Computed properties of LiIn2PS2 (I-4m2)

LiIn2PS2 was derived from LiIn2AsS2 (I-4m2; itself a constructed crystal) by replacing As by P.

VASP relaxed the cell in r2SCAN, with PBE PAW potentials (Li_sv, P, S, In_d), a 520 eV cutoff, Gaussian smearing of 0.1 eV. That geometry also served for the hybrid HSE06 (VASP).

Computing times, on virtual CPUs of a shared Intel Xeon server
Method | k-points | One run
r2SCAN (VASP) | 9×9×9 | 4.9 min on 1 CPU
LAK (VASP) | 9×9×9 | 8.3 min on 1 CPU
HSE06 (VASP) | 8×8×8 | 12 min on 16 CPUs
HSE12 (VASP) | 5×5×5 | 4.8 min on 16 CPUs
One run is the wall time to compute the 6-atom cell from scratch, at fixed geometry with those k-points, plus any analysis of its bands, orbitals and charges, which differs between methods. HSE06 (VASP) takes its exact exchange from every second k-point along each axis.

The formation energy's elemental references include orthorhombic P and the S8 molecule. For the thermal conductivity, force constants were fitted to randomly displaced supercells, with k-meshes of their own, for the phonons' Boltzmann equation with three-phonon, four-phonon and isotope scattering. The crystal is perfect, ordered and at its 0 K volume, and conduction and scattering by electrons are left out. With r2SCAN or PBEsol, half of about 90 measured crystals came within a fifth and nine in ten within a factor of 2, not counting the softest and most anharmonic, for which no value is given. Where no program gave Born charges under r2SCAN, PBEsol's were used, which in eleven tests changed a value by up to 4%. A learned potential lacks long-range dipole forces, and is typically 10 to 25% from DFT.

data_LiIn2PS2
_symmetry_space_group_name_H-M 'I-4m2'
_symmetry_Int_Tables_number 119
_cell_length_a 4.072
_cell_length_b 4.072
_cell_length_c 17.162
_cell_angle_alpha 90
_cell_angle_beta 90
_cell_angle_gamma 90
loop_
_atom_site_label
_atom_site_fract_x
_atom_site_fract_y
_atom_site_fract_z
Li1 0 0 0
S1 0.5 0 0.078
P1 0 0.5 0.25
In1 0 0 0.3375

Method | Band gap (eV) | Formation energy (eV/atom) | Volume per atom (Å³) | Mean lattice thermal conductivity at 300 K (W/(m K))
r2SCAN | 1.68 | −0.877 | 23.72 | 15.8
HSE06 | 2.17 | n/a | n/a | n/a

In r2SCAN the gap is direct; the valence edge is mainly S p and P p; the conduction edge is mainly In s and S s. GAM in the program VASP disagrees on the formation energy, giving −0.561 eV/atom. LDA in the program GPAW disagrees on the band gap, giving 1.00 eV.

At 0 K, PBEsol in the program VASP finds no imaginary vibration at the zone centre.